Relaxed structures: Zn3Al

One point defect at a time was put into Zn3Al: Al vacancy; Zn-on-Al antisite; Zn vacancy (site 1 of 2). The perfect cell has 32 atoms. Its lattice was held, and the atoms relaxed.

Zn3Al (I4/mmm), relaxed in r2SCAN:
{"group": "I4/mmm", "cell": {"a": 3.893, "c": 7.845}, "sites": [["Al", "2b", 0, 0, 0.5], ["Zn", "2a", 0, 0, 0], ["Zn", "4d", 0, 0.5, 0.25]]}

A neutral Al vacancy in Zn3Al (I4/mmm), 32-atom cell, relaxed in r2SCAN:
{"group": "I4/mmm", "cell": {"a": 7.787, "c": 15.69}, "sites": [["Al", "2a", 0, 0, 0], ["Al", "4c", 0, 0.5, 0], ["Al", "8f", 0.25, 0.25, 0.25], ["Zn", "4d", 0, 0.5, 0.25], ["Zn", "4e", 0, 0, 0.2545], ["Zn", "8h", 0.2455, 0.2455, 0.5], ["Zn", "16n", 0, 0.2465, 0.378], ["Zn", "16n", 0, 0.2488, 0.1255]]}

A neutral Al vacancy in Zn3Al (I4/mmm), 32-atom cell, relaxed in PBEsol:
{"group": "I4/mmm", "cell": {"a": 7.766, "c": 15.664}, "sites": [["Al", "2a", 0, 0, 0], ["Al", "4c", 0, 0.5, 0], ["Al", "8f", 0.25, 0.25, 0.25], ["Zn", "4d", 0, 0.5, 0.25], ["Zn", "4e", 0, 0, 0.2532], ["Zn", "8h", 0.2442, 0.2442, 0.5], ["Zn", "16n", 0, 0.245, 0.3783], ["Zn", "16n", 0, 0.2493, 0.1251]]}

A neutral Zn-on-Al antisite in Zn3Al (I4/mmm), 32-atom cell, relaxed in r2SCAN:
{"group": "I4/mmm", "cell": {"a": 7.787, "c": 15.69}, "sites": [["Al", "2a", 0, 0, 0], ["Al", "4c", 0, 0.5, 0], ["Al", "8f", 0.25, 0.25, 0.25], ["Zn", "2b", 0, 0, 0.5], ["Zn", "4d", 0, 0.5, 0.25], ["Zn", "4e", 0, 0, 0.2487], ["Zn", "8h", 0.2485, 0.2485, 0.5], ["Zn", "16n", 0, 0.2488, 0.3752], ["Zn", "16n", 0, 0.2506, 0.1245]]}

A neutral Zn-on-Al antisite in Zn3Al (I4/mmm), 32-atom cell, relaxed in PBEsol:
{"group": "I4/mmm", "cell": {"a": 7.766, "c": 15.664}, "sites": [["Al", "2a", 0, 0, 0], ["Al", "4c", 0, 0.5, 0], ["Al", "8f", 0.25, 0.25, 0.25], ["Zn", "2b", 0, 0, 0.5], ["Zn", "4d", 0, 0.5, 0.25], ["Zn", "4e", 0, 0, 0.2483], ["Zn", "8h", 0.2482, 0.2482, 0.5], ["Zn", "16n", 0, 0.2483, 0.3753], ["Zn", "16n", 0, 0.2509, 0.1244]]}

A neutral Zn vacancy (site 1 of 2) in Zn3Al (I4/mmm), 32-atom cell, relaxed in r2SCAN:
{"group": "I4/mmm", "cell": {"a": 7.787, "c": 15.69}, "sites": [["Al", "4d", 0, 0.5, 0.25], ["Al", "4e", 0, 0, 0.2482], ["Al", "8h", 0.2451, 0.2451, 0], ["Zn", "2b", 0, 0, 0.5], ["Zn", "4c", 0, 0.5, 0], ["Zn", "8f", 0.25, 0.25, 0.25], ["Zn", "16n", 0, 0.2462, 0.1234], ["Zn", "16n", 0, 0.2485, 0.375]]}

A neutral Zn vacancy (site 1 of 2) in Zn3Al (I4/mmm), 32-atom cell, relaxed in PBEsol:
{"group": "I4/mmm", "cell": {"a": 7.766, "c": 15.664}, "sites": [["Al", "4d", 0, 0.5, 0.25], ["Al", "4e", 0, 0, 0.2494], ["Al", "8h", 0.2426, 0.2426, 0], ["Zn", "2b", 0, 0, 0.5], ["Zn", "4c", 0, 0.5, 0], ["Zn", "8f", 0.25, 0.25, 0.25], ["Zn", "16n", 0, 0.2457, 0.124], ["Zn", "16n", 0, 0.2488, 0.3757]]}
